Relaxed point defects in Ba2NbO4 (I4/mmm)

Each is one defect in a periodic cell, named by the atoms that it adds and removes. Nearby atoms may have rearranged, and its site needn't be the most stable one. Unless it was free, the lattice is the bulk crystal's, which may come from another functional.

One O vacancy (Ba20Nb10O39, net moment 0.3 μB), relaxed in r2SCAN:
69
Lattice="-4.089 8.1779 0 8.1779 4.089 0 -4.089 0 -13.477" pbc="T T T"
O 0 2.044 -13.471
O -4.09 2.061 -13.458
O 2.028 4.088 -13.458
Nb 4.089 4.089 -13.452
O -6.117 8.179 -13.458
O 2.045 8.178 -13.471
O 0.001 10.206 -13.458
Ba -2.017 2.076 -11.502
Ba -6.102 6.106 -11.502
Ba -2.044 6.133 -11.504
Ba 2.013 6.161 -11.502
Ba -2.072 10.191 -11.502
O -4.07 4.106 -11.42
O -0.017 4.108 -11.42
O -4.071 8.159 -11.419
O -0.018 8.16 -11.42
O -2.03 2.052 -8.802
O -2.045 6.133 -8.82
O 2.037 6.148 -8.803
O -2.059 10.215 -8.802
O 2.052 10.207 -8.802
Ba -4.084 4.08 -8.71
Ba 0.009 4.095 -8.71
Ba -4.097 8.172 -8.708
Ba -0.005 8.186 -8.71
Ba 4.089 4.089 -8.63
Nb -2.039 2.05 -6.727
O 0 2.048 -6.724
Nb 2.039 2.04 -6.727
O -2.041 4.09 -6.732
O 2.04 4.091 -6.728
O 6.135 4.088 -6.729
O -4.088 6.126 -6.731
Nb -2.044 6.133 -6.734
O -0.001 6.136 -6.73
Nb 2.04 6.139 -6.727
O 4.09 6.139 -6.728
O -2.044 8.176 -6.731
O 2.044 8.177 -6.723
O -0.001 10.217 -6.73
Nb 2.049 10.216 -6.727
Ba -0.003 4.095 -4.753
Ba -4.087 8.175 -4.76
Ba 0 8.178 -4.752
Ba 4.094 8.177 -4.753
O -2.051 2.052 -4.651
O 2.053 2.05 -4.65
Ba 4.086 4.087 -4.75
O -2.038 6.126 -4.65
O 2.037 10.218 -4.651
O 2.045 6.132 -4.646
O -4.089 8.178 -2.159
O -0.008 4.104 -2.056
O 4.073 4.082 -2.057
O 0.015 8.185 -2.056
O 4.096 8.163 -2.056
Ba 2.023 2.02 -1.973
Ba 2.044 6.134 -1.971
Ba 6.159 6.112 -1.973
Ba -2.069 6.155 -1.975
Ba 2.065 10.246 -1.973
Nb 0.004 4.077 -0.001
O 2.037 4.087 -0.01
Nb 4.101 4.093 -0.001
O -0.002 6.141 -0.01
O 4.091 6.125 -0.01
Nb -0.012 8.174 -0.001
O 2.053 8.18 -0.01
Nb 4.085 8.19 -0.001
